Relaxed point defects in ScPd5Sb (P4/mmm)

Each is one defect in a periodic cell, named by the atoms that it adds and removes. Nearby atoms may have rearranged, and its site needn't be the most stable one. Unless it was free, the lattice is the bulk crystal's, which may come from another functional.

One interstitial B atom (BPd40Sb8Sc8), relaxed in r2SCAN with the lattice free:
57
Lattice="-8.0964 0 -7.4385 0 -8.0964 7.4384 -16.1928 16.1929 -14.8768" pbc="T T T"
Pd -22.274 16.142 -20.441
Sb -22.274 14.16 -18.617
Pd -20.248 14.161 -16.859
Pd -22.274 12.146 -16.85
Pd -22.274 10.112 -14.915
Pd -18.207 10.112 -14.892
Sc -20.239 12.147 -14.917
Pd -18.226 14.16 -14.898
Sc -16.236 12.17 -14.848
Pd -20.209 10.112 -13.003
Pd -20.245 6.072 -12.924
Pd -16.207 6.055 -12.924
Pd -18.234 8.083 -12.924
Pd -14.178 8.068 -12.879
Pd -16.221 10.112 -12.879
Pd -14.178 12.155 -12.879
Sb -18.226 6.063 -11.172
Sb -14.178 6.063 -11.179
Sb -18.226 10.112 -11.179
Sb -14.178 10.112 -11.145
Pd -18.225 4.041 -9.421
Pd -14.178 4.079 -9.404
Pd -16.203 6.062 -9.421
Pd -12.152 6.062 -9.421
Pd -18.227 8.086 -9.421
Pd -14.178 8.077 -9.411
Pd -16.212 10.111 -9.411
Pd -12.144 10.111 -9.411
B -14.178 2.015 -9.166
Pd -10.148 2.015 -7.454
Pd -14.178 6.044 -7.454
Pd -10.13 6.063 -7.459
Sc -16.213 8.076 -7.478
Sc -12.142 8.076 -7.478
Sc -12.119 4.074 -7.41
Sc -8.14 8.053 -7.41
Pd -14.178 2.015 -7.215
Pd -8.147 2.015 -5.564
Pd -6.081 4.081 -5.564
Pd -12.149 -2.042 -5.486
Pd -8.11 -2.025 -5.486
Pd -10.121 -0.014 -5.486
Pd -10.121 4.044 -5.486
Pd -12.134 2.015 -5.44
Sb -6.081 2.015 -3.994
Sb -10.13 -2.033 -3.733
Sb -10.129 2.015 -3.74
Pd -10.131 -4.056 -1.982
Pd -8.107 -2.032 -1.982
Pd -10.128 -0.011 -1.982
Pd -6.081 -0.049 -1.966
Pd -8.146 2.015 -1.966
Pd -4.017 2.015 -1.966
Sc -8.117 -4.046 -0.04
Pd -6.081 -2.014 -0.016
Sc -4.023 -0.044 0.029
Pd -2.042 -4.052 1.952
